Relaxed surfaces of BiYO3 (Pnma)

Miller indices refer to the conventional cell with roughly a = 6.2 Å, b = 8.4 Å, c = 5.7 Å. A slab's termination, or an adsorbate's site, needn't be the most stable one. Unless it was free, the lattice is the bulk crystal's, which may come from another functional.

A (112) slab (20 Bi, 60 O and 20 Y atoms), relaxed in r2SCAN with the first 40 atoms held:
100
Lattice="10.4564 0 0 -3.0249 11.5453 0 0 0 28.6085" pbc="T T F"
O 8.206 7.43 12.129
Bi 7.371 11.326 12.204
Bi 8.659 5.291 12.355
O -0.216 2.76 12.638
O 7.105 3.014 12.595
O 2.074 8.506 12.654
O 5.247 0.262 12.828
Y 5.228 4.301 12.84
Y 3.716 10.074 12.84
O 5.21 8.34 12.851
O 8.382 0.097 13.026
O 0.216 5.843 13.041
O 3.352 5.588 13.085
Bi 1.798 3.312 13.325
Bi 0.06 8.822 13.476
O 2.25 1.173 13.551
O -2.633 10.054 13.939
Y 8.599 2.132 14.087
Y 7.086 7.905 14.087
O 6.348 5.755 14.235
O 4.491 3.091 14.623
Bi 3.655 6.987 14.698
Bi 4.943 0.952 14.849
O 8.815 4.167 15.148
O 3.499 9.967 15.133
O 0.364 10.221 15.089
O 1.494 4.002 15.345
Y 0 5.735 15.334
O -1.494 7.469 15.323
Y -1.512 11.508 15.334
O 6.957 1.504 15.536
O 1.641 7.303 15.52
O 10.093 1.25 15.579
Bi 5.513 10.518 15.819
Bi 6.801 4.483 15.97
O 5.966 8.379 16.045
O 4.108 5.715 16.433
Y 3.37 3.566 16.581
Y 1.858 9.338 16.581
O 2.633 1.416 16.73
O 7.194 11.325 7.953
Bi 1.744 0.251 8.161
O -0.671 9.924 8.717
O 6.212 3.287 9.342
O 7.339 7.306 9.275
Bi 1.78 9.573 9.253
Y 5.656 10.9 9.336
Y 7.273 5.152 9.352
Bi 3.467 4.016 9.706
O 1.435 11.509 9.855
O 1.552 1.266 10.067
O 8.672 1.347 10.143
O 3.703 6.063 10.206
O 9.101 4.643 10.284
O 0.697 7.975 10.274
Y -1.538 8.609 10.272
O 3.827 9.892 10.281
Y -0.087 2.812 10.479
O 1.578 4.298 10.611
O 6.946 9.869 10.7
Bi 6.551 1.808 10.82
Bi 5.52 7.545 10.793
O 6.28 5.534 11.238
O 4.117 2.903 11.4
Y 1.843 6.491 11.549
Y 3.314 0.575 11.572
O -0.668 10.161 11.84
O -2.39 10.2 17.01
Bi 0.029 2.586 17.198
Bi -1.822 8.022 17.341
O 7.139 5.937 17.457
O -0.194 5.575 17.612
Y 6.865 1.498 17.692
Y 5.214 7.187 17.753
O 8.431 2.951 17.911
O 5.219 11.219 17.9
O 5.281 3.116 18.044
O 0.242 8.534 17.993
O 3.367 8.525 18.05
O 2.456 11.237 17.976
Bi 1.761 6.183 18.411
O 2.423 4.039 18.675
O 0.472 1.219 18.895
Y 7.194 10.641 18.923
Bi 3.093 0.012 19.117
Y 8.776 4.837 19.246
O 6.264 8.525 19.299
Bi 3.391 10.044 19.475
O 4.708 6.108 19.62
Bi 4.866 4.023 19.927
O -1.451 10.181 20.025
O 8.575 6.98 20.123
Y 1.391 2.779 20.161
Y -0.089 8.386 20.214
O 1.164 6.656 20.289
O 1.437 10.003 20.266
O -0.374 3.775 20.437
O 6.83 4.766 20.393
O 3.143 1.501 20.533
Bi 6.578 6.967 20.778
